Relaxed surfaces of CaCuZn4 (P-6m2)

Miller indices refer to the conventional cell with roughly a = 5.2 Å, c = 4.2 Å. A slab's termination, or an adsorbate's site, needn't be the most stable one. Unless it was free, the lattice is the bulk crystal's, which may come from another functional.

A (10-10) slab (3 Ca, 3 Cu and 12 Zn atoms), relaxed in PBEsol with the first 6 atoms held:
18
Lattice="4.139 0 0 0 5.2094 0 0 0 27.0506" pbc="T T F"
Zn 2.069 0 12.042
Ca 0 2.605 12.021
Cu 0 0 13.525
Zn 2.069 1.285 14.267
Zn 2.069 3.925 14.267
Zn 0 2.605 15.029
Ca 0 0 7.506
Zn 2.069 2.605 7.56
Cu 0 2.605 9.046
Zn 2.069 1.296 9.749
Zn 2.069 3.913 9.749
Zn 0 0 10.528
Ca 0 0 16.503
Zn 2.069 2.605 16.574
Cu 0 2.605 18.185
Zn 2.069 1.291 18.763
Zn 2.069 3.918 18.763
Zn 0 0 19.366

A (10-10) slab (3 Ca, 3 Cu and 12 Zn atoms), relaxed in PBEsol with the first 6 atoms held:
18
Lattice="4.139 0 0 0 5.2094 0 0 0 27.071" pbc="T T F"
Cu 0 0 12.021
Zn 2.069 1.285 12.763
Zn 2.069 3.925 12.763
Zn 0 2.605 13.525
Ca 0 0 15.029
Zn 2.069 2.605 15.05
Cu 0 2.605 7.851
Zn 2.069 1.35 8.25
Zn 2.069 3.86 8.25
Zn 0 0 8.739
Zn 2.069 0 10.516
Ca 0 2.605 10.549
Cu 0 2.605 16.528
Zn 2.069 1.338 17.276
Zn 2.069 3.872 17.276
Zn 0 0 18.014
Zn 2.069 0 19.513
Ca 0 2.605 19.541

A (11-21) slab (10 Ca, 10 Cu and 40 Zn atoms), relaxed in PBEsol with the first 14 atoms held:
60
Lattice="6.6535 0 0 -1.0708 13.2638 0 0 0 26.0425" pbc="T T F"
Zn 2.321 4.025 11.919
Zn 1.786 10.657 11.919
Zn 2.575 1.717 13.021
Zn 0.254 2.821 13.036
Cu 4.614 3.927 13.021
Ca 0 6.138 13.021
Zn 3.327 6.124 13.006
Zn 2.039 8.349 13.021
Zn -0.282 9.453 13.036
Cu 4.079 10.559 13.021
Ca -0.535 12.77 13.021
Zn 2.791 12.756 13.006
Zn 4.896 1.649 14.123
Zn 4.36 8.281 14.123
Zn 3.828 8.818 7.842
Zn 4.787 0.079 8.472
Ca 2.068 4.189 8.522
Ca 1.573 10.933 8.505
Zn 4.845 10.944 8.506
Zn 5.315 4.125 8.593
Zn 4.143 6.434 8.57
Zn 1.8 7.608 8.591
Zn 2.424 0.967 8.68
Cu -0.051 2.033 8.794
Cu -0.546 8.725 8.778
Zn -0.195 6.38 9.594
Zn -0.728 12.996 9.615
Zn 1.316 1.845 10.823
Ca 4.603 1.878 10.844
Zn 0.043 4.098 10.789
Zn 4.34 5.182 10.825
Cu 2.03 6.244 10.778
Zn 0.82 8.495 10.81
Zn -0.493 10.726 10.757
Zn 3.792 11.843 10.793
Ca 4.1 8.489 10.879
Cu 1.472 12.883 10.862
Zn 2.816 0.495 15.239
Zn 5.873 3.75 15.224
Ca 2.552 3.783 15.159
Zn 2.271 7.112 15.224
Cu -0.048 8.152 15.192
Ca 2.05 10.38 15.208
Zn 5.385 10.379 15.241
Zn 4.083 12.648 15.241
Cu 0.485 1.544 15.256
Zn 4.613 6.021 15.28
Zn 0.25 5.968 16.443
Zn -0.292 12.6 16.43
Cu 2.602 5.813 17.277
Cu 2.029 12.354 17.263
Zn 1.313 8.134 17.384
Zn 4.254 11.275 17.436
Zn 1.858 1.412 17.451
Ca 5.124 1.392 17.545
Zn 0.54 3.686 17.463
Zn 4.892 4.757 17.529
Ca 4.608 8.095 17.512
Zn 0.153 10.382 17.53
Zn 2.905 3.531 18.211

A (11-20) slab (5 Ca, 5 Cu and 20 Zn atoms), relaxed in PBEsol:
30
Lattice="4.139 0 0 0 9.0229 0 0 0 28.0081" pbc="T T F"
Zn 2.069 6.722 7.664
Ca 0 8.976 8.703
Cu 0 5.894 8.841
Zn 0 3.103 8.911
Zn 2.069 4.466 8.937
Zn 2.069 2.144 9.941
Zn 2.069 6.75 10.155
Zn 2.069 0.046 11.329
Cu 0 1.501 11.342
Zn 0 7.574 11.4
Ca 0 4.554 11.464
Zn 2.069 2.294 12.611
Zn 2.069 6.827 12.752
Ca 0 0.033 14.004
Zn 0 3.001 14.004
Zn 2.069 4.552 14.004
Cu 0 6.059 14.004
Zn 2.069 6.827 15.256
Zn 2.069 2.294 15.397
Ca 0 4.554 16.544
Zn 0 7.574 16.608
Zn 2.069 0.046 16.679
Cu 0 1.501 16.666
Zn 2.069 6.75 17.853
Zn 2.069 2.144 18.067
Zn 0 3.103 19.097
Zn 2.069 4.466 19.071
Cu 0 5.894 19.167
Ca 0 8.976 19.305
Zn 2.069 6.722 20.344

A (20-21) slab (6 Ca, 6 Cu and 24 Zn atoms), relaxed in PBEsol with the first 12 atoms held:
36
Lattice="5.2094 0 0 2.6047 9.4275 0 0 0 26.2438" pbc="T T F"
Ca 5.209 7.269 11.471
Zn 5.209 2.195 12.132
Zn 1.32 4.377 12.453
Zn 3.889 4.377 12.453
Zn 2.605 9.076 12.48
Cu 2.605 6.549 12.792
Ca 2.605 1.475 13.452
Zn 5.209 5.829 14.112
Zn 3.889 8.011 14.433
Zn 6.529 8.011 14.433
Zn 5.209 3.283 14.46
Cu 5.209 0.756 14.772
Ca 5.209 0.03 7.611
Zn 2.605 4.352 8.165
Zn 2.605 1.849 8.458
Zn 3.95 6.546 8.467
Zn 6.468 6.546 8.467
Cu 5.209 8.704 8.859
Ca 5.209 3.636 9.454
Zn 2.605 7.998 10.167
Zn 1.311 0.771 10.436
Zn 3.898 0.771 10.436
Zn 2.605 5.442 10.516
Cu 2.605 2.908 10.856
Ca 2.605 5.102 15.436
Zn 2.605 0.017 16.066
Zn 1.285 2.224 16.418
Zn 3.924 2.224 16.418
Zn 5.209 6.848 16.366
Cu 5.209 4.325 16.862
Ca 2.605 8.825 17.545
Zn 2.605 3.687 18.079
Zn 3.867 5.936 18.347
Zn 6.552 5.936 18.347
Zn 2.605 1.11 18.434
Cu 5.209 8.083 18.431

A (30-31) slab (8 Ca, 8 Cu and 32 Zn atoms), relaxed in PBEsol with the first 18 atoms held:
48
Lattice="5.2094 0 0 2.6047 13.2111 0 0 0 25.6014" pbc="T T F"
Zn 5.209 2.863 11.024
Zn 1.32 5.068 11.015
Zn 3.889 5.068 11.015
Cu 2.605 7.267 11.024
Ca 5.209 11.67 11.024
Zn 5.209 0.397 11.75
Ca 2.605 2.35 12.438
Zn 5.209 6.753 12.438
Zn 3.889 8.959 12.428
Zn 6.529 8.959 12.428
Cu 2.605 11.157 12.438
Zn 5.209 4.288 13.164
Zn 3.889 12.849 13.842
Zn 6.529 12.849 13.842
Cu 5.209 1.836 13.851
Ca 2.605 6.24 13.851
Zn 5.209 10.643 13.851
Zn 5.209 8.178 14.577
Zn 2.598 1.894 7.645
Ca 5.206 3.929 8.201
Zn 2.602 8.226 8.226
Zn 3.971 10.39 8.219
Zn 6.443 10.389 8.219
Cu 5.209 12.608 8.391
Zn 2.6 5.832 8.878
Zn 2.601 12.308 9.159
Cu 2.602 3.407 9.614
Ca 5.209 7.737 9.593
Zn 1.312 1.168 9.668
Zn 3.892 1.171 9.671
Zn 2.603 9.767 10.361
Ca 2.604 10.123 15.224
Zn 2.598 1.323 15.261
Zn 1.279 3.529 15.258
Zn 3.926 3.528 15.257
Cu 5.212 5.729 15.292
Zn 5.213 11.973 15.921
Ca 5.207 0.865 16.73
Zn 2.6 5.226 16.702
Zn 3.901 7.392 16.702
Zn 6.515 7.392 16.704
Cu 5.21 9.532 16.881
Zn 2.603 2.775 17.462
Cu 2.603 0.347 17.781
Zn 2.602 9.212 17.926
Ca 5.206 4.629 18.01
Zn 3.883 11.43 18.029
Zn 6.536 11.432 18.03

A (21-31) slab (7 Ca, 7 Cu and 28 Zn atoms), relaxed in PBEsol with the first 14 atoms held:
42
Lattice="6.6535 0 0 3.1101 9.273 0 0 0 25.5343" pbc="T T F"
Cu 3.11 6.347 11.192
Zn 7.47 5.268 11.441
Zn 5.15 4.199 11.718
Ca 7.189 2.052 12.243
Zn 5.403 6.703 12.24
Zn 3.862 2.042 12.261
Cu 5.685 9.178 12.769
Zn 3.392 8.099 13.017
Zn 7.724 7.031 13.294
Zn 4.868 0.261 13.816
Ca 3.11 4.883 13.82
Zn 6.437 4.873 13.838
Cu 5.15 2.736 14.346
Zn 2.856 1.658 14.594
Ca 2.535 2.862 7.532
Zn 5.795 2.795 7.619
Zn 7.391 7.54 7.813
Cu 4.521 0.692 8.221
Zn 5.385 8.879 8.201
Zn 3.109 7.819 8.516
Zn 6.921 1.007 9.034
Ca 5.197 5.64 9.01
Zn 8.485 5.642 9.015
Cu 7.229 3.488 9.618
Zn 4.906 2.436 9.947
Zn 2.567 1.379 10.117
Zn 2.851 3.908 10.604
Zn 4.411 8.469 10.683
Ca 7.74 8.504 10.726
Zn 0.503 0.59 14.891
Ca 5.725 7.725 15.316
Zn 7.386 3.067 15.444
Zn 8.998 7.661 15.358
Cu 7.745 5.464 15.98
Zn 5.385 4.513 16.225
Zn 2.981 3.463 16.534
Zn 3.398 5.904 16.938
Zn 1.896 1.15 17
Ca 5.108 1.267 17.044
Cu 3.697 8.36 17.288
Zn 7.985 7.386 17.649
Zn 5.604 6.687 17.912

A (21-30) slab (6 Ca, 6 Cu and 24 Zn atoms), relaxed in PBEsol with the first 17 atoms held:
36
Lattice="4.139 0 0 0 13.7828 0 0 0 26.0689" pbc="T T F"
Zn 2.069 0.512 10.897
Zn 2.069 7.377 10.92
Zn 0 12.798 11.185
Zn 2.069 2.94 11.738
Ca 0 9.845 11.754
Cu 0 6.891 12.322
Zn 2.069 5.435 12.602
Zn 2.069 12.299 12.626
Zn 0 3.938 12.89
Zn 2.069 7.862 13.443
Ca 0 0.984 13.459
Cu 0 11.814 14.027
Zn 2.069 3.439 14.331
Zn 2.069 10.357 14.308
Zn 0 8.86 14.596
Zn 2.069 12.785 15.149
Ca 0 5.907 15.164
Zn 2.069 11.413 7.655
Ca 0 0.055 8.345
Cu 0 10.768 8.962
Zn 2.069 2.415 9.239
Zn 2.069 9.368 9.305
Zn 0 7.98 9.562
Ca 0 4.861 10.015
Zn 2.069 11.84 10.087
Cu 0 1.958 10.655
Zn 2.069 1.447 15.935
Cu 0 2.873 15.875
Zn 2.069 8.309 15.981
Zn 0 0.071 16.179
Zn 2.069 3.868 16.855
Ca 0 10.798 16.895
Cu 0 7.738 17.448
Zn 2.069 6.301 17.66
Zn 0 4.882 17.841
Zn 2.069 8.806 18.41
